Relaxed point defects in AgSc3S4Cl2 (P1)

Each is one defect in a periodic cell, named by the atoms that it adds and removes. Nearby atoms may have rearranged, and its site needn't be the most stable one. Unless it was free, the lattice is the bulk crystal's, which may come from another functional.

Ag in place of one Sc atom (Ag6Cl10S20Sc14, charge -2), relaxed in r2SCAN:
50
Lattice="-0.443 6.3291 -7.8987 8.8367 7.8253 0 0.4835 -9.3216 -7.8987" pbc="T T T"
S 5.179 1.241 -13.047
S 1.463 1.339 -12.952
Sc 3.332 3.012 -13
Sc 7.076 2.96 -12.991
Cl 0.097 -3.12 -12.877
Cl 5.272 4.715 -12.879
Cl 4.747 7.07 -10.673
Cl 3.303 -0.691 -10.6
Cl 8.456 7.118 -10.602
Cl 6.968 -0.723 -10.55
Sc 5.19 1.039 -10.46
Sc 1.458 1.058 -10.471
Sc 6.575 8.81 -10.481
S 1.933 -5.131 -10.442
Sc 8.898 0.996 -10.409
S 3.348 2.814 -10.387
S 7.062 2.785 -10.402
S 8.402 10.608 -10.364
Ag 3.357 6.173 -7.968
S 3.098 8.585 -7.964
S 6.598 8.767 -7.957
Ag 1.887 -1.494 -7.884
S 8.674 0.811 -7.928
S 1.482 0.972 -7.93
S 5.191 1.08 -7.943
Ag 4.793 -1.253 -7.787
Sc 3.3 2.779 -7.776
Sc 7.149 2.764 -7.781
Ag 7.152 6.403 -7.834
Sc 4.675 10.505 -7.778
Sc 8.41 10.526 -7.76
S 3.749 -3.389 -7.625
S 1.415 4.521 -7.619
S 5.196 4.512 -7.604
S 8.852 4.62 -7.599
S 6.538 12.267 -7.612
Ag 1.951 -5.792 -7.528
S 3.334 2.726 -5.171
S 7.069 2.777 -5.164
Sc 5.184 4.492 -5.051
Sc 8.92 4.558 -5.087
S 8.423 10.514 -5.146
Sc 1.45 4.449 -5.011
Cl 1.966 -1.526 -4.933
Cl 3.318 6.199 -4.939
Cl 7.008 6.247 -4.855
Cl 1.413 0.723 -2.598
Sc 3.288 2.468 -2.53
S 5.152 4.234 -2.491
Ag 8.722 7.734 -0.087

Ag in place of one Sc atom (Ag6Cl10S20Sc14, charge -1, atomic moments summing to 0.8 μB), relaxed in r2SCAN:
50
Lattice="-0.443 6.3291 -7.8987 8.8367 7.8253 0 0.4835 -9.3216 -7.8987" pbc="T T T"
S 7.003 2.962 -15.527
S 5.204 1.204 -13.031
Sc 7.061 2.976 -13
Cl 0.082 -3.098 -12.894
S 1.469 1.246 -12.896
Sc 3.319 2.927 -12.925
Cl 5.21 4.69 -12.9
Cl 4.707 7.058 -10.609
S 1.93 -5.105 -10.523
Cl 3.325 -0.742 -10.529
Cl 7.026 -0.737 -10.498
Sc 8.915 1.006 -10.489
Cl 8.435 7.06 -10.524
Sc 6.568 8.778 -10.473
Sc 1.455 0.994 -10.415
Sc 5.219 0.999 -10.449
S 3.357 2.757 -10.366
S 7.061 2.778 -10.402
S 8.404 10.568 -10.351
S 2.89 8.685 -7.959
Ag 1.901 -1.478 -7.885
Ag 9.215 -1.537 -7.934
S 8.861 0.903 -7.94
S 1.481 0.978 -7.879
S 5.235 1.061 -7.923
Ag 3.308 6.263 -7.94
Ag 7.081 6.32 -7.872
S 6.579 8.741 -7.939
Ag 1.885 -5.262 -7.758
Sc 3.313 2.764 -7.776
Sc 7.142 2.762 -7.783
Sc 4.683 10.458 -7.762
Sc 8.397 10.526 -7.765
Ag 4.789 -1.278 -7.737
S 1.418 4.521 -7.668
S 3.736 -3.443 -7.594
S 5.197 4.538 -7.618
S 8.907 4.557 -7.589
S 7.059 2.747 -5.161
S 3.349 2.753 -5.192
S 8.421 10.544 -5.175
Sc 1.458 4.496 -5.082
Sc 5.208 4.509 -5.045
Sc 8.943 4.482 -5.017
Cl 3.346 6.225 -4.97
Cl 1.972 -1.606 -4.932
Cl 7.077 6.231 -4.908
Cl 1.41 0.735 -2.656
Sc 3.27 2.476 -2.583
S 5.159 4.216 -2.484

Sc in place of one Cl atom (Ag5Cl9S20Sc16, charge +2), loosely relaxed in r2SCAN:
50
Lattice="-0.443 6.3291 -7.8987 8.8367 7.8253 0 0.4835 -9.3216 -7.8987" pbc="T T T"
S 1.467 1.234 -13.075
S 5.2 1.282 -13.067
Sc 3.313 2.993 -13.032
Sc 7.099 2.998 -13.021
Cl 0.109 -3.095 -12.867
Cl 4.723 6.882 -10.788
Cl 3.33 -0.772 -10.56
Sc 5.179 0.936 -10.551
Cl 8.445 7.021 -10.566
Cl 6.999 -0.761 -10.507
Sc 1.474 0.931 -10.479
Sc 8.874 0.919 -10.462
S 1.925 -5.139 -10.408
S 3.344 2.751 -10.444
S 7.013 2.755 -10.442
Sc 6.646 8.764 -10.397
S 8.437 10.524 -10.403
Ag 2.062 -1.479 -7.967
S 1.51 0.962 -7.953
Ag 9.11 -1.46 -7.914
S 5.186 0.972 -7.891
S 8.855 1.001 -7.936
Sc 3.276 2.805 -7.9
Sc 7.067 2.825 -7.908
Ag 7.072 6.316 -7.916
S 2.863 8.73 -7.921
S 6.567 8.731 -7.922
Sc 1.921 -5.137 -7.776
Ag 3.251 6.317 -7.812
Sc 4.705 10.519 -7.804
Sc 8.434 10.487 -7.756
S 3.779 -3.357 -7.689
S 6.558 12.281 -7.669
S 1.41 4.515 -7.613
S 8.917 4.544 -7.608
S 5.157 4.578 -7.626
Ag 5.645 -1.61 -6.561
Sc 5.217 0.865 -5.413
S 3.351 2.614 -5.194
S 7.015 2.635 -5.196
S 8.429 10.525 -5.165
Sc 1.388 4.48 -5.058
Cl 1.952 -1.566 -4.963
Sc 5.182 4.538 -5.045
Sc 8.98 4.532 -5.048
Cl 3.309 6.147 -4.891
Cl 7.058 6.169 -4.902
Cl 1.393 0.671 -2.617
Sc 3.216 2.407 -2.5
S 5.149 4.096 -2.508

Sc in place of one Cl atom (Ag5Cl9S20Sc16, charge +4), loosely relaxed in r2SCAN:
50
Lattice="-0.443 6.3291 -7.8987 8.8367 7.8253 0 0.4835 -9.3216 -7.8987" pbc="T T T"
S 6.805 3.068 -15.697
S 1.472 1.184 -13.12
S 5.139 1.172 -13.059
Sc 3.295 2.984 -13
Sc 6.915 3.006 -12.973
Cl 5.13 4.735 -12.873
Cl 8.781 4.731 -12.946
Cl 8.369 7.034 -10.671
Cl 4.637 7.147 -10.701
Cl 6.9 -0.93 -10.599
Sc 8.855 0.922 -10.567
S 1.812 -5.115 -10.475
Cl 3.5 -1.112 -10.518
Sc 1.358 0.944 -10.53
Sc 5.096 0.969 -10.5
S 3.257 2.67 -10.457
S 6.981 2.669 -10.458
Sc 6.572 8.751 -10.548
S 8.401 10.552 -10.49
Sc 5.347 -2.628 -9.429
Ag 3.311 6.231 -8.113
Ag 7.029 6.294 -8.072
S 5.073 0.946 -7.974
S 8.822 0.88 -8.018
S 1.424 1.064 -8.012
S 2.764 8.637 -8.038
S 6.586 8.752 -8.029
Sc 6.965 2.671 -7.888
Sc 8.372 10.575 -7.921
Sc 1.875 -5.233 -7.831
Sc 3.282 2.773 -7.833
S 3.778 -3.444 -7.718
Ag 1.067 -1.26 -7.711
S 8.885 4.384 -7.73
S 1.379 4.557 -7.672
S 5.162 4.569 -7.712
Sc 4.622 10.237 -7.657
Ag 6.78 -0.725 -7.284
S 8.269 10.533 -5.275
S 7.03 2.689 -5.248
S 3.276 3.023 -5.23
Sc 5.36 4.452 -5.205
Sc 8.928 4.476 -5.166
Cl 1.937 -1.622 -5.073
Sc 1.169 4.431 -5.136
Cl 7.078 6.244 -5.076
Cl 1.366 0.715 -2.845
Sc 3.181 2.453 -2.704
S 5.078 4.379 -2.549
Ag 0.114 -0.037 -0.207

Sc in place of one Cl atom (Ag5Cl9S20Sc16, charge +3, atomic moments summing to 0.5 μB), loosely relaxed in r2SCAN:
50
Lattice="-0.443 6.3291 -7.8987 8.8367 7.8253 0 0.4835 -9.3216 -7.8987" pbc="T T T"
S 7.037 2.991 -15.528
S 1.43 1.202 -13.065
S 5.205 1.288 -13.065
Sc 3.241 2.894 -13.004
Sc 7.174 2.902 -13.004
Cl 0.083 -3.114 -12.85
Cl 4.727 6.868 -10.82
Cl 8.433 7.015 -10.553
Cl 3.33 -0.794 -10.531
Cl 7.002 -0.786 -10.48
Sc 1.467 0.905 -10.456
Sc 5.181 0.906 -10.549
S 1.924 -5.139 -10.398
Sc 8.887 0.894 -10.444
S 3.349 2.724 -10.442
S 7.012 2.731 -10.444
Sc 6.646 8.77 -10.384
S 8.443 10.524 -10.394
Ag 2.011 -1.478 -7.973
Ag 9.11 -1.436 -7.894
S 5.196 0.935 -7.868
S 1.511 0.969 -7.932
S 8.859 1.014 -7.92
Sc 3.264 2.822 -7.901
Sc 7.077 2.842 -7.91
Ag 7.061 6.32 -7.916
S 2.862 8.74 -7.91
S 6.566 8.743 -7.91
Sc 1.916 -5.135 -7.786
Ag 3.258 6.324 -7.806
Sc 4.707 10.514 -7.803
Sc 8.449 10.483 -7.773
S 3.784 -3.323 -7.639
S 1.41 4.523 -7.605
S 5.157 4.571 -7.625
S 8.917 4.55 -7.599
Ag 5.632 -1.54 -7.032
Sc 5.201 0.937 -5.406
S 3.362 2.635 -5.194
S 7.002 2.656 -5.192
S 8.465 10.496 -5.158
Sc 1.408 4.502 -5.046
Sc 5.186 4.584 -5.037
Sc 8.964 4.555 -5.036
Cl 1.99 -1.586 -4.943
Cl 3.305 6.176 -4.894
Cl 7.066 6.199 -4.903
Cl 1.408 0.665 -2.604
Sc 3.217 2.411 -2.485
S 5.149 4.104 -2.499

Sc in place of one S atom (Ag5Cl10S19Sc16, charge +1, atomic moments summing to 1.3 μB), loosely relaxed in r2SCAN:
50
Lattice="-0.443 6.3291 -7.8987 8.8367 7.8253 0 0.4835 -9.3216 -7.8987" pbc="T T T"
Ag 8.836 4.808 -15.762
S 6.99 3.029 -15.523
S 5.119 1.345 -13.041
S 1.535 1.354 -13.048
Sc 7.05 3.056 -12.968
Cl 5.207 4.839 -12.924
Cl 0.099 -3.061 -12.81
Sc 3.335 3.146 -12.795
Cl 3.277 -0.73 -10.58
Cl 4.704 7.114 -10.55
Cl 8.403 7.133 -10.564
Cl 6.962 -0.726 -10.542
Sc 8.831 1.003 -10.468
Sc 6.569 8.87 -10.46
Sc 1.368 1.059 -10.401
Sc 5.213 1.064 -10.4
S 7.037 2.813 -10.369
S 8.402 10.656 -10.379
S 1.934 -5.009 -10.334
S 3.302 2.796 -10.335
Sc 3.749 -3.248 -10.145
Ag 3.322 6.323 -8.042
S 5.156 0.949 -7.909
S 8.842 0.92 -7.931
S 1.447 0.975 -7.922
Ag 7.088 6.316 -7.902
S 2.856 8.791 -7.889
S 6.613 8.762 -7.919
Sc 8.458 10.555 -7.755
Sc 1.818 -5.24 -7.711
Ag 5.106 -2.183 -7.724
Sc 3.299 2.68 -7.713
Sc 6.985 2.711 -7.742
Sc 4.791 10.431 -7.713
Ag 2.464 -2.271 -7.648
S 5.151 4.549 -7.603
S 8.921 4.53 -7.633
S 1.444 4.568 -7.596
S 8.383 10.566 -5.154
S 7.075 2.74 -5.146
S 3.313 2.766 -5.108
Sc 1.396 4.463 -5.057
Sc 5.232 4.475 -5.066
Sc 8.894 4.554 -5.075
Cl 1.923 -1.482 -5.029
Cl 7.029 6.262 -4.927
Cl 3.327 6.279 -4.845
Cl 1.39 0.778 -2.649
Sc 3.266 2.423 -2.54
S 5.098 4.327 -2.435

Sc in place of one S atom (Ag5Cl10S19Sc16, charge +3), loosely relaxed in r2SCAN:
50
Lattice="-0.443 6.3291 -7.8987 8.8367 7.8253 0 0.4835 -9.3216 -7.8987" pbc="T T T"
Ag 8.813 4.788 -15.737
S 6.969 3.008 -15.54
S 5.116 1.346 -13.013
S 1.536 1.352 -13.015
Sc 7.02 3.1 -12.971
Cl 5.182 4.858 -12.961
Cl 0.096 -3.049 -12.829
Sc 3.329 3.154 -12.749
Cl 4.693 7.141 -10.566
Cl 8.419 7.099 -10.575
Cl 3.279 -0.77 -10.493
Cl 6.948 -0.761 -10.533
Sc 8.773 0.92 -10.485
Sc 6.63 8.79 -10.481
Sc 1.366 1.054 -10.393
Sc 5.212 1.057 -10.388
S 7.057 2.789 -10.376
S 8.391 10.634 -10.375
S 1.96 -4.938 -10.317
S 3.301 2.784 -10.31
Sc 3.75 -3.239 -10.185
Ag 3.305 6.343 -8.057
S 8.834 0.901 -7.941
S 1.436 0.971 -7.916
S 5.166 0.954 -7.9
Ag 7.115 6.284 -7.852
S 6.623 8.727 -7.94
S 2.85 8.822 -7.902
Sc 6.976 2.702 -7.769
Sc 8.456 10.535 -7.771
Ag 2.457 -2.31 -7.676
Ag 5.085 -2.27 -7.695
Sc 3.299 2.653 -7.702
Sc 1.78 -5.287 -7.621
S 8.961 4.507 -7.631
S 1.444 4.567 -7.63
S 5.151 4.562 -7.636
Sc 4.842 10.368 -7.632
Cl 1.951 -1.463 -5.062
S 3.309 2.82 -5.115
S 7.051 2.81 -5.142
Sc 1.391 4.509 -5.141
Sc 5.233 4.523 -5.144
Sc 8.921 4.604 -5.061
S 8.402 10.617 -5.142
Cl 7.039 6.286 -4.941
Cl 3.337 6.332 -4.808
Cl 1.396 0.817 -2.667
Sc 3.272 2.45 -2.568
S 5.087 4.38 -2.425

Sc in place of one S atom (Ag5Cl10S19Sc16, charge +5), loosely relaxed in r2SCAN:
50
Lattice="-0.443 6.3291 -7.8987 8.8367 7.8253 0 0.4835 -9.3216 -7.8987" pbc="T T T"
S 6.849 2.926 -15.493
S 1.59 1.273 -12.961
S 5.083 1.286 -12.968
Sc 6.984 3.054 -12.905
Cl 5.147 4.785 -12.837
Cl 8.884 4.753 -12.822
Sc 3.345 3.11 -12.568
Cl 6.954 -0.824 -10.623
Cl 8.432 7.036 -10.571
Cl 4.69 7.099 -10.557
Sc 8.788 0.845 -10.535
Sc 6.64 8.717 -10.487
Sc 3.761 -3.309 -10.449
Sc 1.361 0.977 -10.363
Sc 5.224 0.974 -10.367
S 8.411 10.564 -10.374
S 1.972 -4.959 -10.277
S 7.052 2.703 -10.346
S 3.308 2.68 -10.212
Cl 3.313 -0.941 -10.03
Ag 3.355 6.286 -8.185
S 8.758 0.768 -7.959
S 6.726 8.673 -7.933
S 2.859 8.759 -7.876
S 5.15 0.962 -7.846
S 1.418 1.062 -7.849
Sc 6.99 2.696 -7.756
Ag 6.969 6.225 -7.764
Sc 8.424 10.635 -7.79
Ag 8.375 13.995 -7.79
S 0.195 -3.502 -7.607
Ag 0.971 -1.253 -7.606
Ag 6.482 -1.066 -7.585
Sc 3.317 2.677 -7.627
S 5.162 4.514 -7.622
S 1.471 4.574 -7.641
Sc 1.72 -5.524 -7.532
Sc 4.905 10.172 -7.546
Sc 1.344 4.503 -5.152
S 8.388 10.608 -5.151
S 7.055 2.724 -5.128
S 3.312 2.858 -5.081
Sc 5.301 4.483 -5.127
Cl 1.985 -1.576 -4.988
Sc 8.945 4.503 -5.033
Cl 7.109 6.23 -4.949
Cl 3.344 6.359 -4.909
Cl 1.42 0.778 -2.674
Sc 3.279 2.408 -2.558
S 5.097 4.372 -2.372

Sc in place of one S atom (Ag5Cl10S19Sc16, charge +2, atomic moments summing to 0.7 μB), relaxed in r2SCAN:
50
Lattice="-0.443 6.3291 -7.8987 8.8367 7.8253 0 0.4835 -9.3216 -7.8987" pbc="T T T"
Ag 8.834 4.806 -15.739
S 6.996 3.011 -15.53
S 5.121 1.347 -13.025
S 1.531 1.351 -13.04
Sc 7.043 3.082 -12.968
Cl 5.192 4.841 -12.946
Cl 0.101 -3.046 -12.809
Sc 3.329 3.146 -12.78
Cl 4.706 7.116 -10.553
Cl 8.416 7.113 -10.565
Cl 3.262 -0.739 -10.542
Cl 6.968 -0.738 -10.538
Sc 8.83 0.973 -10.467
Sc 6.614 8.809 -10.474
Sc 1.369 1.071 -10.403
Sc 5.223 1.054 -10.394
S 7.047 2.803 -10.374
S 8.387 10.64 -10.372
S 1.934 -5.012 -10.331
S 3.306 2.787 -10.329
Sc 3.718 -3.222 -10.166
Ag 3.301 6.346 -8.053
S 8.824 0.913 -7.921
S 1.438 0.964 -7.924
S 5.149 0.959 -7.907
Ag 7.092 6.307 -7.871
S 2.86 8.824 -7.898
S 6.615 8.754 -7.935
Sc 6.981 2.699 -7.773
Sc 1.793 -5.257 -7.691
Ag 5.112 -2.237 -7.743
Sc 3.283 2.668 -7.71
Sc 4.824 10.405 -7.655
Sc 8.481 10.559 -7.747
Ag 2.474 -2.311 -7.637
S 8.927 4.519 -7.626
S 1.453 4.579 -7.602
S 5.146 4.556 -7.625
S 3.312 2.795 -5.111
S 7.048 2.782 -5.141
Sc 1.394 4.491 -5.071
Sc 5.227 4.504 -5.125
Sc 8.908 4.578 -5.063
S 8.382 10.598 -5.145
Cl 1.933 -1.474 -5.044
Cl 7.035 6.275 -4.935
Cl 3.344 6.298 -4.845
Cl 1.395 0.779 -2.652
Sc 3.268 2.422 -2.556
S 5.085 4.343 -2.43

Sc in place of one Ag atom (Ag4Cl10S20Sc16, charge +2), loosely relaxed in r2SCAN:
50
Lattice="-0.443 6.3291 -7.8987 8.8367 7.8253 0 0.4835 -9.3216 -7.8987" pbc="T T T"
Cl 0.133 -2.975 -13.216
S 1.478 1.282 -13.059
S 5.215 1.299 -13.081
Sc 7.01 3.049 -12.938
Sc 3.328 3.062 -12.939
Cl 5.225 4.795 -12.884
Cl 3.32 -0.77 -10.563
Cl 8.419 7.003 -10.574
Cl 7.021 -0.76 -10.498
Sc 1.448 0.924 -10.487
Sc 5.139 0.97 -10.481
Sc 8.824 1.009 -10.497
Cl 4.649 7.029 -10.531
Sc 6.572 8.728 -10.474
S 1.896 -5.126 -10.385
S 3.298 2.731 -10.379
S 7.039 2.779 -10.39
S 8.419 10.514 -10.364
Ag 1.897 -1.523 -7.868
Ag 5.546 -1.497 -7.88
S 1.477 0.924 -7.925
S 8.861 0.941 -7.892
S 5.192 0.964 -7.944
Sc -0.362 6.296 -7.888
Ag 6.986 6.315 -7.868
S 2.827 8.784 -7.91
S 6.54 8.768 -7.916
Sc 3.338 2.65 -7.782
Ag 3.352 6.362 -7.832
Sc 8.436 10.395 -7.777
Sc 4.672 10.512 -7.78
Sc 1.909 -5.08 -7.747
Sc 6.99 2.756 -7.735
S 6.655 12.439 -7.696
S 3.772 -3.314 -7.629
S 1.412 4.537 -7.648
S 5.128 4.508 -7.611
S 8.869 4.515 -7.62
S 3.292 2.711 -5.141
S 7.028 2.747 -5.149
S 8.407 10.615 -5.145
Sc 1.505 4.474 -5.022
Sc 5.184 4.507 -5.041
Sc 8.885 4.537 -5.031
Cl 1.924 -1.551 -4.918
Cl 3.314 6.224 -4.942
Cl 7.022 6.244 -4.927
Sc 3.312 2.448 -2.548
S 5.133 4.188 -2.473
Cl 1.189 0.527 -2.321

Sc in place of one Ag atom (Ag4Cl10S20Sc16, charge +1, atomic moments summing to 0.7 μB), loosely relaxed in r2SCAN:
50
Lattice="-0.443 6.3291 -7.8987 8.8367 7.8253 0 0.4835 -9.3216 -7.8987" pbc="T T T"
S 7.137 3.125 -15.591
Cl 0.131 -3.005 -13.182
S 1.49 1.261 -13.061
S 5.223 1.27 -13.088
Sc 3.349 3.032 -12.936
Sc 7.036 3.012 -12.934
Cl 5.224 4.772 -12.89
Cl 3.317 -0.75 -10.565
Cl 8.414 7.021 -10.571
Cl 7.002 -0.738 -10.519
Sc 1.436 0.951 -10.482
Sc 5.132 1.006 -10.482
Sc 8.802 1.033 -10.479
Cl 4.651 7.043 -10.524
Sc 6.553 8.752 -10.47
S 1.884 -5.108 -10.38
S 3.284 2.757 -10.375
S 7.018 2.815 -10.388
S 8.409 10.53 -10.367
Ag 1.903 -1.52 -7.876
Ag 5.556 -1.492 -7.887
S 1.476 0.923 -7.926
S 8.86 0.94 -7.884
S 5.193 0.965 -7.946
Sc -0.341 6.306 -7.876
Ag 6.979 6.318 -7.878
S 2.835 8.78 -7.901
S 6.547 8.772 -7.914
Sc 1.906 -5.083 -7.757
Sc 3.326 2.66 -7.77
Sc 7 2.752 -7.753
Ag 3.355 6.359 -7.839
Sc 8.434 10.42 -7.767
Sc 4.677 10.519 -7.784
S 1.42 4.522 -7.654
S 3.77 -3.309 -7.631
S 5.122 4.51 -7.611
S 8.866 4.525 -7.617
S 3.31 2.67 -5.132
S 7.034 2.726 -5.147
S 8.424 10.578 -5.147
Sc 1.509 4.442 -5.038
Sc 5.183 4.474 -5.047
Sc 8.894 4.508 -5.035
Cl 1.926 -1.575 -4.92
Cl 3.311 6.205 -4.941
Cl 7.018 6.22 -4.929
Sc 3.29 2.478 -2.548
S 5.124 4.214 -2.474
Cl 1.204 0.559 -2.328
